Relaxed structures: amorphous SiO2/HfO2 with an oxide layer of 75% Ba and 25% Bi

Each slab has the added oxide between SiO2 below and HfO2 above. Learned potentials melted, quenched and relaxed it. DFT then relaxed only its middle, for up to 12 steps.

A slab (Ba6Bi2Hf24O105Si24), relaxed in r2SCAN:
161
Lattice="10.5 0 0 0 10.5 0 0 0 30" pbc="T T F"
O 7.549 8.555 5.357
O 9.002 6.321 5.538
O 10.416 8.448 5.494
O 5.518 10.246 5.701
O 6.22 2.295 5.888
Si 8.935 7.883 5.898
O 3.552 1.296 5.998
O 8.865 1.651 6.081
O 2.268 9.375 6.11
O 0.997 1.225 6.227
O 2.024 6.709 6.15
O 8.237 4.099 6.348
O 0.493 4.634 6.296
Si 5.123 1.172 6.378
Si 1.264 8.144 6.397
Si 6.49 9.203 6.436
Si 2.34 0.419 6.632
Si 7.66 2.62 6.6
Si 9.44 5.14 6.566
Si 1.809 5.321 7.017
Si 10.136 1.412 7.051
O 3.163 4.462 7.319
O 5.609 8.139 7.291
O 8.773 8.165 7.506
O 7.305 10.165 7.484
O 9.89 0.076 7.93
O 0.75 8.021 7.946
O 5.156 1.197 8.016
O 9.471 5.821 8.044
O 10.246 2.674 8.08
O 2.434 0.303 8.242
O 7.465 2.416 8.204
Si 8.641 9.618 8.208
O 1.423 5.681 8.57
O 5.323 3.706 8.716
Si 4.047 4.688 8.711
O 4.529 6.225 8.723
Si 0.167 6.698 8.742
Si 5.025 7.752 8.767
Si 6.013 2.256 8.913
O 3.753 8.69 9.184
Si 2.746 9.894 9.534
Si 9.87 2.944 9.679
O 8.895 9.569 9.842
O 6.169 7.888 9.862
O 8.624 3.775 10.113
O 3.228 4.406 10.107
O 1.22 9.749 10.133
O 0.721 3.699 10.189
O 9.97 1.43 10.271
O 10.41 7.062 10.278
O 6.045 1.835 10.473
Si 10.238 10.389 10.478
O 3.713 10.409 10.748
Si 2.102 3.553 10.918
O 2.511 2.025 11.13
Ba 7.359 5.626 11.175
Ba 6.86 9.397 11.779
Si 10.236 7.208 11.922
Si 3.278 0.879 11.951
Si 5.806 2.511 11.994
O 5.335 4.011 12.008
O 10.17 10.236 12.097
Ba 3.545 6.433 12.282
O 8.788 7.723 12.256
O 1.93 4.115 12.45
O 10.447 5.713 12.483
O 1.033 8.097 12.527
O 4.642 1.448 12.652
O 7.219 2.198 12.783
O 5.663 7.396 12.812
O 2.272 0.037 12.914
O 9.869 3.123 12.902
Si 0.859 9.668 13.064
Si 0.43 4.337 13.183
Si 8.356 3.089 13.637
O 7.916 4.618 13.802
O 0.391 9.74 14.575
O 0.756 4.498 14.727
Bi 6.228 6.745 14.811
O 4.046 6.233 14.937
O 8.563 2.322 15.073
Ba 2.855 3.616 15.788
Bi 9.85 0.587 15.898
Ba 9.178 5.236 16.123
O 5.388 8.25 16.226
O 6.428 5.202 16.404
O 1.071 1.72 16.658
Hf 3.581 7.167 16.662
O 2.144 8.494 16.906
O 7.752 10.009 16.887
Ba 6.703 1.956 17.227
O 2.354 5.602 17.212
Hf 6.572 8.88 17.843
O 8.104 3.958 18.079
O 7.604 7.07 18.152
O 5.165 3.744 18.288
O 4.821 6.82 18.275
O 10.32 7.019 18.337
O 5.274 10.382 18.308
O 10.259 10.478 18.312
Hf 6.508 5.299 18.403
Hf 1.053 8.788 18.547
O 0.316 3.655 18.577
Hf 1.135 1.651 18.663
Hf 1.224 5.509 18.916
O 2.972 2.232 19
O 2.22 10.318 19.254
O 2.163 7.413 19.483
O 8.077 1.781 19.611
O 7.782 9.026 19.717
Hf 9.075 3.621 19.827
Hf 4.121 0.115 19.873
Hf 8.888 7.137 19.865
Hf 9.015 0.083 20.005
Hf 4.166 3.52 19.955
O 2.782 5.034 20.028
O 7.898 5.359 20.091
Hf 3.961 6.884 20.084
O 0.01 1.745 20.416
O 5.282 5.315 20.44
O 4.806 8.756 20.429
O 10.325 8.786 20.399
O 5.105 1.772 20.51
O 10.373 5.402 20.463
O 3.945 0.047 22.105
O 9.196 0.045 22.097
O 3.94 3.55 22.107
O 9.192 3.553 22.097
O 3.941 7.047 22.106
O 9.193 7.046 22.097
O 1.222 0.042 22.296
O 6.47 0.044 22.298
O 1.22 3.542 22.299
O 6.467 3.546 22.302
O 1.22 7.041 22.301
O 6.469 7.044 22.302
Hf 0.11 1.791 22.581
Hf 5.357 1.794 22.59
Hf 0.106 5.292 22.584
Hf 5.355 5.296 22.592
Hf 0.109 8.791 22.581
Hf 5.358 8.795 22.59
Hf 2.692 0.041 23.688
Hf 7.946 0.043 23.682
Hf 2.69 3.541 23.691
Hf 7.945 3.545 23.684
Hf 2.692 7.041 23.691
Hf 7.946 7.043 23.685
O 1.545 1.79 24.112
O 3.988 1.794 24.062
O 6.8 1.794 24.112
O 9.24 1.797 24.051
O 1.544 5.289 24.114
O 3.985 5.296 24.065
O 6.798 5.294 24.115
O 9.238 5.297 24.058
O 1.545 8.793 24.112
O 3.987 8.793 24.062
O 6.799 8.796 24.113
O 9.24 8.793 24.053

A slab (Ba6Bi2Hf24O105Si24), relaxed in r2SCAN:
161
Lattice="10.5 0 0 0 10.5 0 0 0 30" pbc="T T F"
O 5.884 4.93 5.418
O 6.747 2.186 5.504
O 7.482 9.965 5.571
O 4.007 6.961 5.703
O 6.456 7.503 5.716
O 4.28 2.982 5.867
O 2.08 8.963 5.911
O 2.395 1.121 5.986
O 1.597 6.34 6.04
Si 5.82 3.424 6.074
O 1.711 3.65 6.071
Si 5.43 6.338 6.146
Si 7.099 0.85 6.371
Si 2.645 7.499 6.392
O 8.898 7.745 6.429
Si 7.484 8.54 6.382
Si 2.865 2.581 6.507
O 9.919 5.189 6.49
Si 1.023 4.974 6.682
Si 1.762 10.338 6.741
O 0.201 0.15 7.071
O 5.765 0.5 7.271
Si 9.241 6.435 7.319
O 8.332 1.097 7.391
O 6.34 3.605 7.615
O 5.428 6.012 7.761
O 7.07 8.876 7.93
O 7.943 5.783 8.011
O 2.886 7.628 7.997
O 3.097 2.569 8.107
Si 9.657 0.679 8.201
O 2.472 10.2 8.185
O 1.308 4.886 8.284
Si 6.574 5.019 8.398
O 10.321 6.966 8.44
Si 6.027 9.979 8.521
Si 3.154 8.936 8.919
O 10.076 2.051 8.995
O 4.735 9.194 9.049
Si 0.524 5.811 9.313
O 9.422 9.977 9.273
Si 3.292 2.653 9.705
O 6.622 0.28 9.785
O 6.533 4.984 10.009
O 9.769 5.055 10.006
O 4.363 1.47 10.082
O 3.754 4.039 10.278
O 1.88 2.154 10.372
O 2.57 8.802 10.396
Si 0.308 1.978 10.516
O 1.432 6.357 10.517
Si 5.769 1.232 10.818
Si 9.532 9.784 10.913
O 6.573 2.595 11.155
O 10.256 8.304 11.155
O 10.47 0.583 11.295
Ba 6.649 7.795 11.258
Si 6.606 4.187 11.471
Si 9.647 4.603 11.548
O 10.318 3.138 11.59
Si 0.643 7.13 11.745
O 8.211 9.663 11.75
Si 3.092 8.54 11.915
O 8.13 4.547 12.011
O 4.375 7.639 12.047
O 5.544 0.354 12.156
O 10.368 5.828 12.443
Ba 3.194 4.886 12.463
O 5.704 4.818 12.601
O 1.861 7.652 12.666
O 3.11 9.982 12.657
Si 4.353 0.363 13.317
O 3.844 1.899 13.527
O 1.677 3.33 14.269
O 10.292 8.775 14.626
O 4.885 10.124 14.621
Si 2.776 2.252 14.798
Bi 8.347 8.297 14.788
Ba 10.116 1.113 14.93
O 2.082 0.859 15.162
Ba 2.409 8.783 15.219
Ba 5.994 4.881 15.589
Ba 0.73 5.36 15.628
O 3.705 2.949 15.946
O 8.493 6.547 15.947
Bi 6.383 1.098 15.987
O 7.877 2.772 15.978
O 3.117 6.456 15.994
O 8.055 10.103 15.985
O 4.7 1.095 17.722
O 9.803 1.253 17.681
O 9.806 4.713 17.689
O 2.017 4.664 17.815
O 4.593 4.777 17.776
O 9.799 8.271 17.787
O 2.036 8.414 17.833
O 4.523 8.366 17.819
O 7.272 1.173 17.943
O 7.263 4.793 17.855
O 7.297 8.242 17.915
O 2.168 1.244 17.975
Hf 8.568 3.034 18.034
Hf 3.36 6.531 17.988
Hf 3.365 3.012 18.057
Hf 8.581 6.538 18.086
Hf 8.622 9.939 18.174
Hf 3.394 10.025 18.369
Hf 0.679 1.292 19.35
Hf 0.692 8.238 19.349
Hf 0.696 4.726 19.364
Hf 5.93 4.781 19.387
Hf 5.932 8.234 19.383
Hf 5.931 1.251 19.463
O 4.798 2.969 19.521
O 10.043 2.999 19.531
O 4.824 6.517 19.539
O 10.063 6.475 19.523
O 10.091 10.03 19.585
O 2.083 6.511 19.726
O 2.088 3.039 19.813
O 7.344 2.991 19.766
O 7.34 6.488 19.819
O 4.803 10.022 19.782
O 7.36 10.007 19.83
O 2.082 9.991 19.884
O 0.947 1.266 21.496
O 6.199 1.263 21.498
O 0.944 4.753 21.506
O 6.194 4.753 21.5
O 0.946 8.252 21.496
O 6.197 8.253 21.494
O 3.472 1.256 21.687
O 8.722 1.259 21.694
O 3.468 4.752 21.7
O 8.719 4.756 21.703
O 3.468 8.25 21.684
O 8.719 8.257 21.691
Hf 2.352 3.003 21.986
Hf 7.604 3.007 21.988
Hf 2.352 6.5 21.985
Hf 7.604 6.505 21.983
Hf 2.356 10.004 21.973
Hf 7.606 10.008 21.981
Hf 4.938 1.253 23.078
Hf 10.191 1.257 23.081
Hf 4.939 4.751 23.083
Hf 10.188 4.755 23.089
Hf 4.937 8.25 23.073
Hf 10.188 8.256 23.078
O 6.228 6.504 23.45
O 0.979 10.008 23.44
O 6.227 10.004 23.445
O 0.98 3.003 23.46
O 3.788 2.999 23.512
O 6.228 3.005 23.457
O 9.04 3.006 23.517
O 0.978 6.508 23.457
O 3.789 6.506 23.509
O 9.038 6.511 23.511
O 3.789 10.001 23.498
O 9.041 10.007 23.509

A slab (Ba6Bi2Hf24O105Si24), relaxed in r2SCAN:
161
Lattice="10.5 0 0 0 10.5 0 0 0 30" pbc="T T F"
O 0.84 8.941 5.43
O 9.098 7.178 5.672
O 5.346 7.885 5.749
O 3.725 9.862 5.693
O 8.989 4.465 5.935
O 6.382 10.398 5.884
O 1.665 0.791 5.997
O 8.192 1.866 6.09
O 4.191 5.452 6.125
O 6.791 5.821 6.15
Si 2.143 9.735 6.134
O 2.261 3.598 6.161
Si 9.937 8.491 6.209
Si 5.168 9.394 6.317
O 8.937 9.77 6.299
Si 8.383 5.905 6.419
Si 5.375 6.476 6.548
Si 7.77 0.373 6.598
Si 1.586 2.216 6.759
Si 9.028 3.075 6.786
O 0.037 2.566 6.965
Si 2.922 4.879 6.953
O 1.899 6.135 7.192
O 2.336 8.826 7.495
O 10.449 7.977 7.663
O 5.347 9.317 7.945
O 8.534 5.994 8.044
Si 1.474 7.513 7.972
O 2.355 1.893 8.145
O 5.153 6.781 8.145
O 7.542 0.557 8.193
O 8.458 3.424 8.284
O 3.437 4.273 8.384
Si 5.214 8.133 9.06
Si 2.932 2.97 9.199
Si 8.52 4.809 9.155
O 9.895 0.57 9.473
O 1.627 7.455 9.58
Si 8.26 0.657 9.679
O 9.86 5.061 10.012
O 1.903 10.11 9.985
O 3.979 2.178 10.139
O 1.753 3.601 10.135
O 7.224 4.917 10.097
O 6.412 8.085 10.105
O 3.931 8.254 10.053
Si 2.427 8.634 10.4
Si 0.516 0.225 10.579
O 7.906 1.946 10.623
O 5.427 10.466 10.598
O 7.947 9.927 10.674
Si 6.507 9.349 11.167
Si 4.567 1.148 11.319
O 0.783 1.575 11.462
Si 1.336 3.118 11.635
Si 10.004 5.431 11.575
O 0.005 9.545 11.587
Si 7.15 5.218 11.703
O 0.455 6.688 11.877
Ba 3.502 5.696 11.969
O 2.185 8.362 12.022
O 5.696 2.075 12.08
Si 7.327 2.227 12.149
O 8.585 5.978 12.138
O 0.095 4.059 12.218
O 5.94 6.136 12.161
Si 0.54 8.226 12.423
O 3.605 0.605 12.451
O 7.446 3.812 12.452
O 2.547 3.354 12.612
O 6.348 8.999 12.698
O 8.002 1.541 13.406
O 10.313 8.342 13.822
Ba 10.476 0.926 13.993
Ba 7.587 7.408 14.233
O 3.944 5.535 14.344
Ba 4.183 2.523 14.359
Ba 3.871 8.843 14.482
O 6.596 5.213 15.025
O 1.931 2.227 15.337
O 1.782 9.865 15.263
Si 5.083 5.543 15.516
O 1.743 7.037 15.834
Ba 7.699 3.107 15.903
Bi 1.536 4.972 15.872
O 5.121 7.069 16.187
Bi 0.34 8.621 16.214
O 10.322 0.524 16.434
O 4.08 0.253 16.489
O 4.611 4.307 16.526
O 9.902 4.343 16.475
Hf 2.102 0.895 16.681
O 1.37 5.015 17.996
O 1.318 9.683 17.989
O 3.578 2.15 18.135
O 8.882 2.115 18.146
O 6.143 2.176 18.135
O 6.277 9.204 18.126
O 9.013 9.254 18.138
O 1.017 2.049 18.217
O 6.389 5.554 18.191
Hf 5.21 7.378 18.247
Hf 4.868 0.308 18.443
Hf 10.244 3.687 18.364
Hf 10.01 0.387 18.497
Hf 4.866 3.92 18.548
O 3.809 8.768 18.671
O 3.871 5.933 18.765
O 8.709 4.125 19.576
Hf 7.463 2.117 19.713
Hf 7.683 9.084 19.657
Hf 2.336 2.131 19.805
Hf 2.208 5.516 19.766
Hf 7.532 5.729 19.833
O 8.643 7.301 19.803
Hf 2.191 9.216 19.758
O 3.429 0.402 19.919
O 8.622 0.424 20.04
O 3.444 3.826 20.035
O 1.4 7.364 20.124
O 0.871 0.363 20.224
O 6.12 0.47 20.152
O 0.879 3.846 20.203
O 6.163 3.832 20.215
O 6.082 7.396 20.164
O 2.069 2.127 21.883
O 7.318 2.138 21.874
O 2.071 5.633 21.881
O 7.321 5.624 21.874
O 2.067 9.129 21.882
O 7.315 9.126 21.873
O 4.791 2.131 22.069
O 10.043 2.131 22.068
O 4.794 5.63 22.067
O 10.046 5.632 22.073
O 4.79 9.131 22.07
O 10.041 9.131 22.068
Hf 0.661 0.38 22.364
Hf 5.907 0.381 22.357
Hf 0.663 3.88 22.365
Hf 5.914 3.88 22.359
Hf 0.662 7.382 22.366
Hf 5.91 7.381 22.356
Hf 3.329 2.129 23.464
Hf 8.576 2.13 23.458
Hf 3.331 5.629 23.462
Hf 8.575 5.628 23.46
Hf 3.325 9.129 23.465
Hf 8.574 9.129 23.457
O 2.034 0.379 23.836
O 7.284 0.382 23.822
O 2.04 3.882 23.834
O 7.287 3.882 23.835
O 2.037 7.382 23.838
O 7.285 7.377 23.826
O 4.477 0.38 23.889
O 9.724 0.38 23.886
O 4.481 3.879 23.887
O 9.728 3.878 23.888
O 4.48 7.379 23.886
O 9.726 7.381 23.89

A slab (Ba6Bi2Hf24O105Si24), relaxed in r2SCAN:
161
Lattice="10.5 0 0 0 10.5 0 0 0 30" pbc="T T F"
O 9.739 0.756 5.307
O 1.187 9.284 5.436
O 9.006 8.667 5.635
O 8.738 3.546 5.734
O 8.251 6.157 5.718
Si 10.173 9.781 5.893
O 3.973 8.956 6.036
O 2.245 6.961 6.093
O 6.047 0.08 6.152
Si 9.345 2.083 6.217
O 5.645 2.652 6.243
O 3.972 4.904 6.243
O 6.487 8.022 6.305
Si 2.411 8.58 6.308
Si 8.047 7.609 6.432
Si 8.325 4.835 6.655
Si 5.438 9.182 6.711
O 3.032 2.526 6.761
O 0.265 2.458 6.883
Si 4.377 3.445 6.875
Si 6.451 1.424 6.955
Si 2.793 5.747 7.022
O 8.058 1.578 7.078
Si 1.647 2.975 7.516
O 1.712 4.614 7.494
O 6.914 4.845 7.502
O 10.213 9.863 7.514
O 9.506 5.06 7.768
O 2.159 9.079 7.844
O 8.411 7.379 8.041
O 3.34 6.514 8.334
O 4.755 3.789 8.435
O 0.404 7.352 8.437
O 5.422 9.258 8.354
O 5.941 1.275 8.488
Si 0.667 8.96 8.458
Si 9.608 6.411 8.666
O 1.731 2.239 8.945
Si 6.05 4.673 8.883
O 8.462 1.048 9.684
Si 6.977 1.816 9.737
O 6.909 3.487 9.722
O 5.536 5.905 9.753
Si 3.988 6.497 9.806
O 0.264 9.755 9.839
Si 5.069 9.244 9.92
O 9.24 6.095 10.18
O 4.094 8.002 10.293
Si 9.765 0.419 10.483
Si 1.481 2.558 10.506
O 4.447 10.486 10.731
O 1.085 4.122 10.788
O 6.44 9.246 10.806
O 0.136 1.722 10.915
O 3.169 5.656 10.899
O 6.483 1.467 11.249
O 2.68 2.111 11.428
Si 1.775 5.305 11.73
Si 9.553 6.344 11.776
O 0.707 6.541 11.773
O 9.404 10.301 11.922
Si 5.937 10.495 11.863
O 8.758 7.733 12.167
Ba 4.526 3.334 12.482
O 9.101 5.135 12.699
Bi 2.842 0.128 12.836
Si 8.587 9.213 12.806
O 7.142 9.955 13.01
O 4.914 0.472 13.086
O 2.195 4.731 13.145
Ba 0.078 3.053 13.56
O 2.574 1.83 14.132
O 9.284 9.166 14.28
O 2.796 9.355 14.611
Ba 7.503 5.088 14.807
O 5.345 3.115 14.951
O 8.918 3.156 15.401
Ba 7.202 0.928 15.477
O 9.873 6.77 15.624
O 7.494 7.787 15.558
Si 9.077 8.165 15.595
O 4.579 0.446 15.903
Bi 3.675 2.328 15.868
Si 3.734 9.553 15.917
O 4.601 8.164 15.999
Ba 1.726 7.247 16.376
O 9.539 9.142 16.825
Hf 6.215 7.76 17.114
O 2.699 9.571 17.185
O 6.56 9.754 17.341
O 6.672 5.703 17.422
Ba 9.637 4.304 17.723
O 1.269 5.744 18.504
O 7.487 3.136 18.626
O 1.293 3.035 18.652
O 4.223 5.675 18.734
O 4.346 3.129 18.754
O 7.821 8.097 18.778
O 4.929 8.171 18.754
O 0.905 8.32 18.813
Hf 9.576 9.402 18.816
Hf 5.959 4.475 18.888
O 4.357 0.231 19.035
O 0.548 0.321 19.187
Hf 2.66 4.488 19.229
Hf 2.455 9.817 19.192
Hf 6.198 9.814 19.305
O 8.222 0.323 19.354
O 9.57 5.903 20.133
Hf 0.843 6.907 20.244
Hf 0.948 1.987 20.293
Hf 7.746 2.073 20.314
O 6.277 5.908 20.302
Hf 4.435 7.044 20.329
Hf 4.367 1.805 20.361
Hf 7.967 7.022 20.452
O 2.577 0.77 20.626
O 6.134 0.825 20.671
O 9.618 2.829 20.722
O 2.608 5.912 20.703
O 2.795 8.462 20.676
O 9.615 8.462 20.749
O 6.068 3.315 20.799
O 2.646 3.245 20.858
O 6.188 8.449 20.892
O 0.875 2.054 22.472
O 4.4 2.055 22.474
O 7.888 2.052 22.478
O 0.89 7.304 22.47
O 4.41 7.306 22.468
O 7.9 7.303 22.473
O 0.892 4.58 22.67
O 4.398 4.581 22.671
O 7.894 4.583 22.676
O 0.891 9.832 22.663
O 4.395 9.834 22.661
O 7.894 9.834 22.67
Hf 2.644 8.723 22.948
Hf 2.642 3.474 22.955
Hf 6.145 3.468 22.964
Hf 9.639 3.467 22.961
Hf 6.146 8.719 22.951
Hf 9.641 8.718 22.954
Hf 0.887 0.805 24.055
Hf 4.392 0.804 24.056
Hf 7.89 0.805 24.063
Hf 0.896 6.057 24.056
Hf 4.401 6.059 24.055
Hf 7.898 6.059 24.062
O 2.634 2.104 24.422
O 6.139 2.102 24.44
O 9.633 2.102 24.439
O 2.651 7.357 24.419
O 6.15 7.355 24.431
O 9.646 7.354 24.433
O 2.646 4.917 24.479
O 6.145 4.913 24.487
O 9.649 4.912 24.485
O 2.641 10.164 24.473
O 6.137 10.159 24.479
O 9.642 10.159 24.481

A slab (Ba6Bi2Hf24O105Si24), relaxed in r2SCAN:
161
Lattice="10.5 0 0 0 10.5 0 0 0 30" pbc="T T F"
O 8.508 2.124 5.507
O 8 7.351 5.518
O 0.157 7.94 5.475
O 2.84 7.321 5.557
O 0.565 1.267 5.662
O 5.884 2.443 5.747
O 5.411 6.386 5.722
O 2.162 9.77 5.672
O 3.276 1.653 5.878
O 7.429 4.682 5.876
O 9.048 9.944 5.873
Si 9.534 1 6.14
Si 1.643 8.293 6.054
Si 9.2 8.319 6.124
Si 7.337 3.072 6.181
Si 6.974 6.236 6.194
Si 1.981 0.748 6.287
Si 3.934 6.487 6.417
O 3.195 5.057 6.642
Si 4.66 1.943 6.697
O 4.979 0.571 7.512
O 9.583 1.3 7.744
O 9.196 7.953 7.727
O 1.437 8.235 7.651
O 7.467 2.858 7.789
O 4.41 3.12 7.786
O 7.012 6.582 7.795
O 1.915 0.639 7.933
Si 3.121 4.091 7.93
O 4.149 7.168 7.858
O 1.792 3.168 8.062
O 7.395 0.229 8.359
Si 8.22 1.629 8.547
Si 5.835 0.018 8.765
Si 8.152 7.243 8.755
O 5.381 9.046 8.941
Si 1.863 1.843 9.024
Si 1.434 8.189 9.231
Si 4.266 7.956 9.272
O 3.106 4.82 9.382
O 1.299 6.656 9.63
O 8.903 6.078 9.708
O 2.881 8.754 9.714
O 7.541 8.202 9.886
O 0.602 1.687 10.023
O 3.13 1.838 10.04
O 0.243 8.973 9.996
O 5.712 0.982 10.063
O 8.469 1.907 10.068
Si 1.918 5.376 10.419
O 0.485 4.495 10.49
O 4.678 7.151 10.546
Si 9.587 5.224 10.949
Ba 5.762 5.033 11.022
O 8.367 4.135 11.332
Si 8.36 2.52 11.53
Si 7.364 8.397 11.511
Si 0.6 1.561 11.625
Si 3.47 2.12 11.642
Si 10.413 9.101 11.576
Si 5.907 0.73 11.652
O 2.564 5.701 11.803
O 8.849 9.032 11.899
O 6.4 9.708 11.865
O 4.285 3.395 11.979
O 0.53 0.009 12.058
O 4.381 0.832 12.239
O 7.016 1.862 12.172
O 1.956 2.102 12.319
O 9.75 2.194 12.291
O 6.903 7.152 12.346
O 9.899 5.912 12.375
O 0.724 8.055 12.499
Ba 3.343 7.817 12.692
Si 0.188 6.824 13.53
O 1.5 6.367 14.335
O 9.577 7.321 14.583
Bi 8.039 9.345 14.721
Bi 0.63 0.939 14.798
O 5.983 3.956 15.04
O 6.555 0.576 15.143
O 1.994 9.95 15.118
Ba 3.49 4.701 15.569
O 9.668 10.199 15.655
Ba 7.955 5.441 15.828
Ba 4.301 9.983 15.937
Hf 6.266 2.317 16.049
O 1.083 2.44 16.254
O 7.456 8.069 16.288
O 4.279 2.12 16.59
O 8.046 2.873 16.723
O 4.03 7.173 16.71
Ba 0.85 8.129 16.739
Hf 0.93 2.795 18.131
O 2.646 4.069 18.147
O 5.67 4.121 18.123
O 9.778 4.064 18.244
O 2.929 9.21 18.187
O 9.424 9.298 18.193
O 5.95 9.363 18.206
O 6.265 1.649 18.282
Hf 7.774 8.185 18.252
O 8.89 6.547 18.456
Hf 4.487 7.853 18.476
Hf 4.272 2.57 18.561
Hf 8.153 2.635 18.686
O 2.317 1.509 18.798
O 9.942 1.538 18.758
O 6.328 6.843 18.863
O 0.998 6.374 19.432
Hf 9.796 5.363 19.731
O 4.064 6.349 19.748
Hf 6.139 0.107 19.815
Hf 5.873 5.156 19.763
Hf 2.733 10.317 19.816
Hf 9.534 10.36 19.821
Hf 2.478 5.155 19.864
O 4.42 1.119 19.985
O 7.881 1.162 20.117
O 7.799 4.161 20.12
O 7.799 9.108 20.248
O 4.279 3.849 20.319
O 0.863 3.864 20.302
O 4.398 9.112 20.341
O 0.867 9.574 20.296
O 9.588 5.102 21.948
O 6.088 10.357 21.949
O 9.585 10.353 21.949
O 2.59 5.102 21.953
O 6.087 5.108 21.951
O 2.591 10.35 21.952
O 2.587 2.573 22.145
O 6.087 2.58 22.143
O 9.589 2.576 22.145
O 2.587 7.823 22.146
O 6.088 7.83 22.149
O 9.588 7.825 22.14
Hf 0.839 3.69 22.434
Hf 4.337 3.693 22.434
Hf 7.838 3.694 22.432
Hf 0.838 8.939 22.431
Hf 4.336 8.942 22.436
Hf 7.838 8.944 22.432
Hf 2.587 1.103 23.536
Hf 6.087 1.107 23.533
Hf 9.586 1.105 23.534
Hf 2.587 6.353 23.538
Hf 6.087 6.357 23.537
Hf 9.587 6.356 23.532
O 0.837 5.06 23.906
O 4.339 5.061 23.909
O 7.838 5.062 23.905
O 0.836 10.309 23.903
O 4.339 10.311 23.909
O 7.838 10.312 23.907
O 0.837 2.251 23.964
O 4.337 2.253 23.96
O 7.836 2.254 23.958
O 0.835 7.502 23.96
O 4.335 7.503 23.964
O 7.84 7.504 23.959

A slab (Ba6Bi2Hf24O105Si24), relaxed in r2SCAN:
161
Lattice="10.5 0 0 0 10.5 0 0 0 30" pbc="T T F"
O 2.934 7.616 5.198
O 2.021 5.082 5.352
O 2.283 10.496 5.566
O 10.009 3.853 5.717
O 4.697 5.555 5.756
Si 3.159 6.142 5.882
O 1.854 2.555 5.972
O 7.084 4.106 5.973
Si 2.674 8.983 6.08
Si 1.091 3.98 6.15
O 6.705 0.15 6.331
O 4.266 1.364 6.538
O 9.384 10.019 6.527
Si 2.622 1.268 6.55
Si 8.585 3.684 6.564
Si 6.032 5.204 6.646
O 4.204 9.258 6.658
Si 5.177 0.056 6.937
O 8.49 2.088 6.907
O 6.965 6.523 6.9
O 1.292 8.655 6.912
Si 8.154 0.487 7.058
O 9.471 7.399 7.13
Si 10.236 8.835 7.323
O 2.877 6.383 7.469
O 1.141 4.42 7.717
O 8.774 4.814 7.744
Si 8.352 6.4 7.762
O 2.164 1.002 8.11
O 5.543 4.683 8.12
Si 2.068 5.465 8.533
O 5.476 10.496 8.5
O 8.065 0.122 8.636
O 10.206 9.215 8.903
O 8.149 6.827 9.304
O 3.217 4.769 9.418
Si 4.815 4.867 9.554
O 1.102 6.238 9.561
Si 2.62 1.128 9.665
O 4.099 1.757 9.664
Si 9.114 10.088 9.725
Si 5.515 0.938 9.788
O 6.683 2.101 9.947
O 5.494 6.158 10.263
O 1.549 2.029 10.542
O 2.774 10.22 10.484
O 9.778 0.757 10.587
Si 8.452 7.491 10.735
O 8.318 9.099 10.718
O 5 3.786 10.765
O 5.663 0.037 11.109
Si 6.401 3.079 11.229
Si 0.762 6.228 11.171
O 9.903 7.151 11.326
O 7.289 4.421 11.491
Si 0.413 1.386 11.552
Si 6.277 5.791 11.672
O 0.549 4.879 11.949
O 7.405 6.972 11.862
O 1.943 7.074 11.9
Si 2.781 10.332 12.136
O 1.215 0.227 12.392
O 6.175 2.182 12.549
Si 5.507 0.647 12.647
O 3.852 0.942 12.649
O 10.168 2.211 12.708
Ba 3.074 4.155 12.921
O 5.377 5.676 12.937
O 3.11 9.015 12.986
Si 2.139 7.736 13.383
O 6.112 10.21 13.733
Ba 9.091 5.39 13.828
Bi 9.438 9.386 13.768
O 0.732 8.235 14.052
Si 0.025 2.083 14.357
O 2.904 6.84 14.438
O 1.564 2.469 14.544
Ba 5.465 7.749 14.523
O 10.172 0.545 14.872
O 4.033 3.416 15.006
O 9.445 3.088 15.081
O 8.691 8.007 15.083
O 7.16 5.955 15.683
O 1.031 4.644 16.161
Ba 6.125 3.619 16.348
Hf 2.675 3.322 16.373
Ba 1.346 6.882 16.746
Hf 7.967 7.325 16.902
Hf 10.027 3.575 17.053
O 6.249 8.3 17.07
Ba 1.026 10.405 17.133
O 0.956 2.25 17.151
O 3.713 4.991 17.197
O 9.166 5.569 17.447
O 3.976 2.047 17.468
O 9.359 8.806 17.65
O 8.309 2.684 17.848
Bi 4.646 8.699 18.502
O 2.882 7.221 18.84
O 2.498 3.627 19.11
Hf 3.879 5.359 19.093
O 10.269 3.734 19.179
O 0.508 6.554 19.222
O 5.396 6.771 19.248
O 2.544 0.317 19.314
O 10.165 0.619 19.26
Hf 3.735 2.007 19.414
O 8.075 7.289 19.377
Hf 9.309 5.638 19.483
Hf 9.024 9.436 19.518
Hf 8.696 2.302 19.745
O 5.109 3.842 19.781
O 7.693 0.582 19.865
O 5.868 9.306 20.095
O 0.442 8.956 20.403
O 7.879 4.293 20.454
Hf 1.776 7.355 20.613
Hf 1.241 3.803 20.719
Hf 1.121 0.368 20.791
Hf 6.536 7.503 20.81
O 2.722 5.411 20.893
O 5.052 1.599 21.047
O 2.413 2.054 21.1
O 3.398 8.499 21.083
O 10.31 2.068 21.243
O 10.36 5.254 21.284
O 8.103 9.104 21.324
Hf 6.128 3.802 21.535
Hf 6.485 0.113 21.727
O 7.464 2.194 21.907
O 5.483 5.847 21.857
O 7.877 6.929 22.285
O 5.868 8.603 22.571
O 2.341 10.412 22.57
O 1.976 3.768 22.695
O 2.195 7.027 22.71
O 10.352 10.387 22.693
Hf 3.553 1.775 22.832
Hf 9.191 5.455 22.949
O 10.238 7.245 22.947
Hf 9.158 1.633 22.984
O 4.601 3.594 22.984
Hf 3.495 5.388 23.009
Hf 3.784 8.812 23.018
O 9.847 3.551 23.189
O 4.779 0.236 23.256
O 7.851 0.048 23.352
Hf 8.854 8.755 23.355
O 7.282 4.968 23.729
Hf 6.409 6.832 23.808
O 4.413 6.979 24.07
Hf 1.159 10.485 24.282
Hf 0.984 3.6 24.389
Hf 1.098 7.138 24.408
O 2.372 1.817 24.495
O 2.453 8.863 24.648
O 10.367 1.635 24.677
O 2.364 5.243 24.718
O 10.388 5.426 24.73
O 7.684 7.958 24.76
O 10.425 8.896 24.833
